Relaxed structures from a DFT study of atomic I adsorbed on Si-terminated TaSi2(10-12) precovered with 6.5 I per nm²

They can include metastable forms and reference structures, such as a clean host or a free molecule. Learned potentials proposed many of the starting structures, and made any amorphous part.

A slab (I11Si60Ta27), relaxed in rev-vdW-DF2 with the first 45 atoms held:
98
Lattice="14.3049 0 0 -4.6427 10.6756 0 0 0 22.5" pbc="T T F"
Si 10.787 1.638 6
Si 6.519 2.264 6.038
Si -0.298 5.197 6
Si 9.74 5.822 6.038
Si 2.923 8.755 6
Si -1.344 9.381 6.038
Si 13.721 0.529 6.488
Si 2.636 4.087 6.488
Si 5.857 7.646 6.488
Ta 8.317 0.564 6.88
Si 4.068 1.101 6.86
Ta 11.538 4.123 6.88
Si 7.289 4.66 6.86
Ta 0.454 7.681 6.88
Si 10.509 8.218 6.86
Ta 0.257 3.004 7.31
Ta 3.478 6.563 7.31
Ta 6.698 10.121 7.31
Ta 1.67 0.107 7.74
Ta 4.891 3.665 7.74
Ta 8.112 7.224 7.74
Si 9.069 3.049 7.759
Si -2.015 6.607 7.759
Si 1.205 10.166 7.759
Si 12.182 1.921 8.132
Si 1.098 5.48 8.132
Si 4.319 9.038 8.132
Si 6.761 2.045 8.581
Si 2.493 2.671 8.62
Si 9.981 5.604 8.581
Si 5.714 6.229 8.62
Si -1.103 9.162 8.581
Si 8.935 9.788 8.62
Si 9.695 0.936 9.069
Si -1.389 4.494 9.069
Si 1.831 8.053 9.069
Si 0.042 1.508 9.442
Si 3.263 5.067 9.442
Si 6.483 8.625 9.442
Ta 4.291 0.971 9.461
Ta 7.512 4.53 9.461
Ta 10.733 8.088 9.461
Ta 10.536 3.411 9.891
Ta -0.548 6.97 9.891
Ta 2.672 10.528 9.891
Ta 11.952 0.523 10.272
Si 5.042 3.475 10.318
Ta 0.87 4.087 10.304
Si 8.265 6.993 10.32
Ta 4.09 7.622 10.296
Si -2.797 10.569 10.339
Si 8.183 2.32 10.685
Si 11.383 5.88 10.697
Si 0.31 9.43 10.698
Si 12.749 3.081 11.138
Si 4.922 10.187 11.127
Si 1.677 6.617 11.231
Si 9.093 9.529 11.22
Si 2.607 2.429 11.255
Si 5.891 6 11.28
Si 5.718 1.318 11.705
Si 8.889 4.911 11.738
Si -2.209 8.463 11.793
Ta 0.184 1.365 11.939
Ta 3.498 4.96 11.988
Ta 6.695 8.514 11.986
Si -0.729 5.529 12.143
Si 2.542 9.027 12.11
Si 10.374 1.858 12.152
Ta 6.538 3.773 12.425
Ta 9.727 7.347 12.416
Ta 3.322 0.231 12.508
Ta 7.97 0.812 12.801
Ta 11.136 4.376 12.812
Ta 0.089 7.97 12.843
Si 12.182 0.336 12.879
Si 0.579 3.703 12.888
Si 4.402 7.532 12.924
Si 4.249 2.687 13.068
Si -3.703 9.935 13.128
Si 7.364 6.307 13.317
Si 8.811 3.147 13.507
Si -2.285 6.67 13.538
Si 0.992 10.272 13.532
Si 5.35 10.104 13.733
Si 12.847 2.608 13.781
Si 2.303 7.135 13.969
I 2.171 4.379 14.705
I 9.594 8.678 15.064
I 5.6 3.529 15.165
I 2.874 0.603 15.35
I 7.046 0.306 15.516
I 10.03 4.082 15.535
I -0.915 7.458 15.552
I 6.947 6.589 15.861
I -0.759 2.337 16.219
I 5.963 10.28 16.211
I 2.934 7.356 16.482

A slab (I11Si60Ta27), relaxed in rev-vdW-DF2 with the first 45 atoms held:
98
Lattice="14.3049 0 0 -4.6427 10.6756 0 0 0 22.5" pbc="T T F"
Si 10.787 1.638 6
Si 6.519 2.264 6.038
Si -0.298 5.197 6
Si 9.74 5.822 6.038
Si 2.923 8.755 6
Si -1.344 9.381 6.038
Si 13.721 0.529 6.488
Si 2.636 4.087 6.488
Si 5.857 7.646 6.488
Ta 8.317 0.564 6.88
Si 4.068 1.101 6.86
Ta 11.538 4.123 6.88
Si 7.289 4.66 6.86
Ta 0.454 7.681 6.88
Si 10.509 8.218 6.86
Ta 0.257 3.004 7.31
Ta 3.478 6.563 7.31
Ta 6.698 10.121 7.31
Ta 1.67 0.107 7.74
Ta 4.891 3.665 7.74
Ta 8.112 7.224 7.74
Si 9.069 3.049 7.759
Si -2.015 6.607 7.759
Si 1.205 10.166 7.759
Si 12.182 1.921 8.132
Si 1.098 5.48 8.132
Si 4.319 9.038 8.132
Si 6.761 2.045 8.581
Si 2.493 2.671 8.62
Si 9.981 5.604 8.581
Si 5.714 6.229 8.62
Si -1.103 9.162 8.581
Si 8.935 9.788 8.62
Si 9.695 0.936 9.069
Si -1.389 4.494 9.069
Si 1.831 8.053 9.069
Si 0.042 1.508 9.442
Si 3.263 5.067 9.442
Si 6.483 8.625 9.442
Ta 4.291 0.971 9.461
Ta 7.512 4.53 9.461
Ta 10.733 8.088 9.461
Ta 10.536 3.411 9.891
Ta -0.548 6.97 9.891
Ta 2.672 10.528 9.891
Ta 11.95 0.532 10.279
Si 5.076 3.483 10.327
Ta 0.858 4.09 10.277
Si 8.272 6.985 10.326
Ta 4.092 7.641 10.301
Si -2.817 10.571 10.289
Si 8.211 2.34 10.695
Si 11.404 5.854 10.685
Si 0.333 9.417 10.693
Si 4.92 10.204 11.148
Si 2.624 2.44 11.181
Si 12.764 3.099 11.151
Si 1.707 6.648 11.169
Si 9.08 9.561 11.234
Si 5.938 6.027 11.255
Si 5.744 1.335 11.676
Si -2.148 8.501 11.697
Si 8.922 4.91 11.785
Ta 0.247 1.432 11.956
Ta 6.709 8.521 12.004
Ta 3.495 4.985 12.075
Si 10.374 1.915 12.214
Si -0.66 5.447 12.203
Si 2.538 9.028 12.203
Ta 3.332 0.248 12.337
Ta 9.824 7.371 12.342
Ta 6.573 3.794 12.421
Ta 7.966 0.893 12.803
Si 12.162 0.313 12.896
Si 1.082 3.842 12.909
Ta 11.202 4.448 12.862
Si 4.313 7.556 12.932
Ta 0.078 8.005 12.905
Si 4.151 2.668 13.006
Si -3.64 9.94 13.043
Si 7.526 6.328 13.278
Si -2.174 6.774 13.543
Si 0.967 10.334 13.485
Si 12.934 2.602 13.712
Si 5.162 9.9 13.737
Si 8.962 3.174 13.791
Si 1.763 6.173 13.751
I 5.001 4.783 14.612
I 3.013 1.456 15.036
I 9.871 8.703 15.056
I 6.794 0.625 15.463
I 11.753 5.316 15.631
I -0.354 8.417 15.712
I 7.888 6.015 15.853
I -0.795 1.936 16.102
I 1.89 5.449 16.224
I 5.569 9.266 16.156
I 9.52 2.564 16.257

A slab (I11Si60Ta27), relaxed in rev-vdW-DF2 with the first 45 atoms held:
98
Lattice="14.3049 0 0 -4.6427 10.6756 0 0 0 22.5" pbc="T T F"
Si 10.787 1.638 6
Si 6.519 2.264 6.038
Si -0.298 5.197 6
Si 9.74 5.822 6.038
Si 2.923 8.755 6
Si -1.344 9.381 6.038
Si 13.721 0.529 6.488
Si 2.636 4.087 6.488
Si 5.857 7.646 6.488
Ta 8.317 0.564 6.88
Si 4.068 1.101 6.86
Ta 11.538 4.123 6.88
Si 7.289 4.66 6.86
Ta 0.454 7.681 6.88
Si 10.509 8.218 6.86
Ta 0.257 3.004 7.31
Ta 3.478 6.563 7.31
Ta 6.698 10.121 7.31
Ta 1.67 0.107 7.74
Ta 4.891 3.665 7.74
Ta 8.112 7.224 7.74
Si 9.069 3.049 7.759
Si -2.015 6.607 7.759
Si 1.205 10.166 7.759
Si 12.182 1.921 8.132
Si 1.098 5.48 8.132
Si 4.319 9.038 8.132
Si 6.761 2.045 8.581
Si 2.493 2.671 8.62
Si 9.981 5.604 8.581
Si 5.714 6.229 8.62
Si -1.103 9.162 8.581
Si 8.935 9.788 8.62
Si 9.695 0.936 9.069
Si -1.389 4.494 9.069
Si 1.831 8.053 9.069
Si 0.042 1.508 9.442
Si 3.263 5.067 9.442
Si 6.483 8.625 9.442
Ta 4.291 0.971 9.461
Ta 7.512 4.53 9.461
Ta 10.733 8.088 9.461
Ta 10.536 3.411 9.891
Ta -0.548 6.97 9.891
Ta 2.672 10.528 9.891
Ta 11.953 0.513 10.288
Si 5.049 3.467 10.334
Ta 0.866 4.074 10.262
Si 8.25 7.017 10.316
Ta 4.093 7.651 10.345
Si -2.796 10.566 10.322
Si 8.18 2.295 10.694
Si 11.387 5.885 10.681
Si 0.273 9.447 10.68
Si 12.785 3.084 11.124
Si 2.658 2.417 11.221
Si 1.716 6.654 11.208
Si 9.148 9.569 11.204
Si 4.932 10.253 11.153
Si 5.845 6.026 11.356
Si 5.681 1.335 11.71
Si 8.916 4.946 11.713
Si -2.215 8.466 11.731
Ta 0.247 1.419 11.962
Ta 3.419 4.923 12.025
Ta 6.771 8.57 11.954
Si 10.45 1.887 12.1
Si -0.715 5.43 12.146
Si 2.387 9.013 12.071
Ta 3.352 0.211 12.438
Ta 6.576 3.742 12.409
Ta 9.726 7.369 12.397
Ta 7.961 0.88 12.844
Ta 11.194 4.392 12.798
Ta 0.015 7.974 12.789
Si 12.24 0.394 12.9
Si 1.055 3.817 12.873
Si 4.49 8.497 13.037
Si 4.148 2.744 13.12
Si -3.675 9.941 13.117
Si 7.396 6.326 13.273
Si 8.93 3.194 13.421
Si -2.31 6.708 13.495
Si 13.068 2.786 13.719
Si 1.088 10.197 13.709
Si 1.332 6 13.847
Si 5.489 10.472 14.025
I 3.939 6.343 14.521
I 9.452 8.753 15.029
I 2.972 1.45 15.102
I 6.583 2.435 15.074
I 10.191 3.983 15.511
I -1.244 7.893 15.454
I 7.15 6.24 15.86
I 13.38 1.873 16.085
I 1.802 9.641 16.136
I 1.074 5.064 16.259
I 5.801 9.996 16.466

A slab (I11Si60Ta27), relaxed in rev-vdW-DF2 with the first 45 atoms held:
98
Lattice="14.3049 0 0 -4.6427 10.6756 0 0 0 22.5" pbc="T T F"
Si 10.787 1.638 6
Si 6.519 2.264 6.038
Si -0.298 5.197 6
Si 9.74 5.822 6.038
Si 2.923 8.755 6
Si -1.344 9.381 6.038
Si 13.721 0.529 6.488
Si 2.636 4.087 6.488
Si 5.857 7.646 6.488
Ta 8.317 0.564 6.88
Si 4.068 1.101 6.86
Ta 11.538 4.123 6.88
Si 7.289 4.66 6.86
Ta 0.454 7.681 6.88
Si 10.509 8.218 6.86
Ta 0.257 3.004 7.31
Ta 3.478 6.563 7.31
Ta 6.698 10.121 7.31
Ta 1.67 0.107 7.74
Ta 4.891 3.665 7.74
Ta 8.112 7.224 7.74
Si 9.069 3.049 7.759
Si -2.015 6.607 7.759
Si 1.205 10.166 7.759
Si 12.182 1.921 8.132
Si 1.098 5.48 8.132
Si 4.319 9.038 8.132
Si 6.761 2.045 8.581
Si 2.493 2.671 8.62
Si 9.981 5.604 8.581
Si 5.714 6.229 8.62
Si -1.103 9.162 8.581
Si 8.935 9.788 8.62
Si 9.695 0.936 9.069
Si -1.389 4.494 9.069
Si 1.831 8.053 9.069
Si 0.042 1.508 9.442
Si 3.263 5.067 9.442
Si 6.483 8.625 9.442
Ta 4.291 0.971 9.461
Ta 7.512 4.53 9.461
Ta 10.733 8.088 9.461
Ta 10.536 3.411 9.891
Ta -0.548 6.97 9.891
Ta 2.672 10.528 9.891
Ta 11.959 0.529 10.28
Si 5.054 3.433 10.317
Ta 0.862 4.078 10.269
Si 8.275 7.026 10.301
Ta 4.071 7.648 10.288
Si -2.819 10.558 10.323
Si 8.183 2.312 10.688
Si 11.415 5.88 10.681
Si 0.323 9.438 10.705
Si 12.777 3.067 11.135
Si 5.806 5.948 11.128
Si 1.688 6.658 11.148
Si 4.934 10.187 11.148
Si 2.655 2.431 11.215
Si 9.111 9.598 11.28
Si 8.954 4.863 11.687
Si -2.172 8.469 11.72
Si 5.665 1.334 11.767
Ta 0.26 1.414 11.993
Ta 3.443 4.98 11.963
Ta 6.698 8.545 12.104
Si 10.426 1.861 12.197
Si -0.69 5.43 12.185
Si 2.587 8.983 12.198
Ta 3.295 0.242 12.408
Ta 6.532 3.771 12.443
Ta 9.75 7.351 12.374
Ta 7.949 0.838 12.806
Ta 11.177 4.41 12.802
Ta 0.078 7.939 12.83
Si 12.271 0.409 12.946
Si 1.098 3.889 12.87
Si 7.329 6.17 12.931
Si 4.413 7.293 12.985
Si 4.157 2.821 13.101
Si -3.685 9.851 13.292
Si 8.847 3.151 13.503
Si -2.294 6.741 13.515
Si 0.984 10.235 13.502
Si -1.132 2.986 13.732
Si 1.834 6.182 13.699
Si 5.188 10.001 13.835
I 8.085 7.785 14.738
I 3.138 1.581 15.049
I 6.075 4.401 15.248
I 6.862 0.612 15.507
I 10.034 4.219 15.497
I -0.982 7.582 15.538
I 4.302 8.134 15.619
I 11.11 0.424 15.898
I -3.962 9.982 15.906
I 2.22 5.402 16.12
I -0.627 2.997 16.227

A slab (I11Si60Ta27), relaxed in rev-vdW-DF2 with the first 45 atoms held:
98
Lattice="14.3049 0 0 -4.6427 10.6756 0 0 0 22.5" pbc="T T F"
Si 10.787 1.638 6
Si 6.519 2.264 6.038
Si -0.298 5.197 6
Si 9.74 5.822 6.038
Si 2.923 8.755 6
Si -1.344 9.381 6.038
Si 13.721 0.529 6.488
Si 2.636 4.087 6.488
Si 5.857 7.646 6.488
Ta 8.317 0.564 6.88
Si 4.068 1.101 6.86
Ta 11.538 4.123 6.88
Si 7.289 4.66 6.86
Ta 0.454 7.681 6.88
Si 10.509 8.218 6.86
Ta 0.257 3.004 7.31
Ta 3.478 6.563 7.31
Ta 6.698 10.121 7.31
Ta 1.67 0.107 7.74
Ta 4.891 3.665 7.74
Ta 8.112 7.224 7.74
Si 9.069 3.049 7.759
Si -2.015 6.607 7.759
Si 1.205 10.166 7.759
Si 12.182 1.921 8.132
Si 1.098 5.48 8.132
Si 4.319 9.038 8.132
Si 6.761 2.045 8.581
Si 2.493 2.671 8.62
Si 9.981 5.604 8.581
Si 5.714 6.229 8.62
Si -1.103 9.162 8.581
Si 8.935 9.788 8.62
Si 9.695 0.936 9.069
Si -1.389 4.494 9.069
Si 1.831 8.053 9.069
Si 0.042 1.508 9.442
Si 3.263 5.067 9.442
Si 6.483 8.625 9.442
Ta 4.291 0.971 9.461
Ta 7.512 4.53 9.461
Ta 10.733 8.088 9.461
Ta 10.536 3.411 9.891
Ta -0.548 6.97 9.891
Ta 2.672 10.528 9.891
Ta 11.947 0.54 10.307
Si 5.036 3.449 10.31
Ta 0.866 4.08 10.281
Si 8.286 7.027 10.308
Ta 4.08 7.646 10.281
Si -2.804 10.572 10.308
Si 8.183 2.302 10.701
Si 11.429 5.889 10.689
Si 0.334 9.418 10.688
Si 1.693 6.645 11.145
Si 9.098 9.555 11.137
Si 12.774 3.099 11.153
Si 5.844 5.997 11.204
Si 4.921 10.202 11.171
Si 2.649 2.455 11.303
Si 5.702 1.39 11.688
Si 8.951 4.887 11.683
Si -2.126 8.431 11.725
Ta 0.247 1.419 11.987
Ta 3.476 4.958 11.995
Ta 6.734 8.558 12.079
Si 10.383 1.926 12.196
Si 2.546 9.021 12.228
Si -0.684 5.478 12.265
Ta 3.354 0.217 12.37
Ta 6.536 3.812 12.358
Ta 9.782 7.356 12.381
Ta 11.188 4.465 12.807
Ta 0.126 8.012 12.85
Si 12.159 0.476 12.943
Ta 7.935 0.887 12.921
Si 1.088 3.846 12.905
Si 4.313 7.395 12.906
Si 7.405 6.261 13.002
Si -3.696 9.81 13.003
Si 4.212 2.713 13.279
Si 8.829 3.222 13.503
Si 0.994 10.395 13.562
Si 13.019 2.808 13.745
Si 1.801 6.169 13.696
Si 5.003 9.73 13.746
Si -2.208 6.804 13.751
I 8.434 8.524 14.66
I 2.147 0 15.041
I 6.353 5.155 15.025
I 10.048 4.229 15.454
I 0.755 8.938 15.63
I 7.773 1.24 15.732
I 4.229 2.568 15.855
I -0.914 2.281 16.204
I 1.917 5.554 16.154
I 5.16 8.902 16.197
I -2.319 6.997 16.332

A slab (I10Si60Ta27), relaxed in rev-vdW-DF2 with the first 45 atoms held:
97
Lattice="14.3049 0 0 -4.6427 10.6756 0 0 0 22.5" pbc="T T F"
Si 10.787 1.638 6
Si 6.519 2.264 6.038
Si -0.298 5.197 6
Si 9.74 5.822 6.038
Si 2.923 8.755 6
Si -1.344 9.381 6.038
Si 13.721 0.529 6.488
Si 2.636 4.087 6.488
Si 5.857 7.646 6.488
Ta 8.317 0.564 6.88
Si 4.068 1.101 6.86
Ta 11.538 4.123 6.88
Si 7.289 4.66 6.86
Ta 0.454 7.681 6.88
Si 10.509 8.218 6.86
Ta 0.257 3.004 7.31
Ta 3.478 6.563 7.31
Ta 6.698 10.121 7.31
Ta 1.67 0.107 7.74
Ta 4.891 3.665 7.74
Ta 8.112 7.224 7.74
Si 9.069 3.049 7.759
Si -2.015 6.607 7.759
Si 1.205 10.166 7.759
Si 12.182 1.921 8.132
Si 1.098 5.48 8.132
Si 4.319 9.038 8.132
Si 6.761 2.045 8.581
Si 2.493 2.671 8.62
Si 9.981 5.604 8.581
Si 5.714 6.229 8.62
Si -1.103 9.162 8.581
Si 8.935 9.788 8.62
Si 9.695 0.936 9.069
Si -1.389 4.494 9.069
Si 1.831 8.053 9.069
Si 0.042 1.508 9.442
Si 3.263 5.067 9.442
Si 6.483 8.625 9.442
Ta 4.291 0.971 9.461
Ta 7.512 4.53 9.461
Ta 10.733 8.088 9.461
Ta 10.536 3.411 9.891
Ta -0.548 6.97 9.891
Ta 2.672 10.528 9.891
Ta 11.958 0.533 10.268
Si 5.056 3.444 10.32
Ta 0.866 4.08 10.266
Si 8.265 7.008 10.324
Ta 4.083 7.641 10.285
Si -2.81 10.564 10.32
Si 8.185 2.326 10.69
Si 11.402 5.883 10.691
Si 0.328 9.441 10.709
Si 12.775 3.075 11.134
Si 1.7 6.659 11.147
Si 2.662 2.439 11.23
Si 5.894 5.997 11.215
Si 9.087 9.551 11.237
Si 4.916 10.213 11.152
Si 5.679 1.351 11.755
Si 8.904 4.919 11.751
Si -2.168 8.465 11.753
Ta 0.244 1.419 11.98
Ta 3.466 4.986 11.966
Ta 6.673 8.554 12.001
Si 10.44 1.855 12.192
Si -0.66 5.426 12.158
Si 2.596 8.998 12.193
Ta 3.317 0.241 12.419
Ta 6.549 3.796 12.412
Ta 9.764 7.354 12.416
Ta 7.956 0.86 12.81
Ta 11.188 4.402 12.812
Ta 0.103 7.942 12.836
Si 12.263 0.332 12.924
Si 1.109 3.888 12.871
Si 4.402 7.334 12.968
Si 4.175 2.811 13.117
Si 7.37 6.368 13.134
Si -3.696 9.909 13.117
Si 8.88 3.155 13.493
Si -2.215 6.697 13.504
Si 1.005 10.252 13.507
Si -1.118 2.952 13.73
Si 1.845 6.164 13.707
Si 5.217 9.995 13.821
I 3.114 1.517 15.088
I 6.395 4.978 15.124
I 9.613 8.601 15.126
I 6.857 0.705 15.515
I 10.128 4.157 15.519
I -0.957 7.61 15.562
I 4.227 8.191 15.596
I 11.173 0.354 15.886
I 2.278 5.353 16.122
I -0.5 2.764 16.201
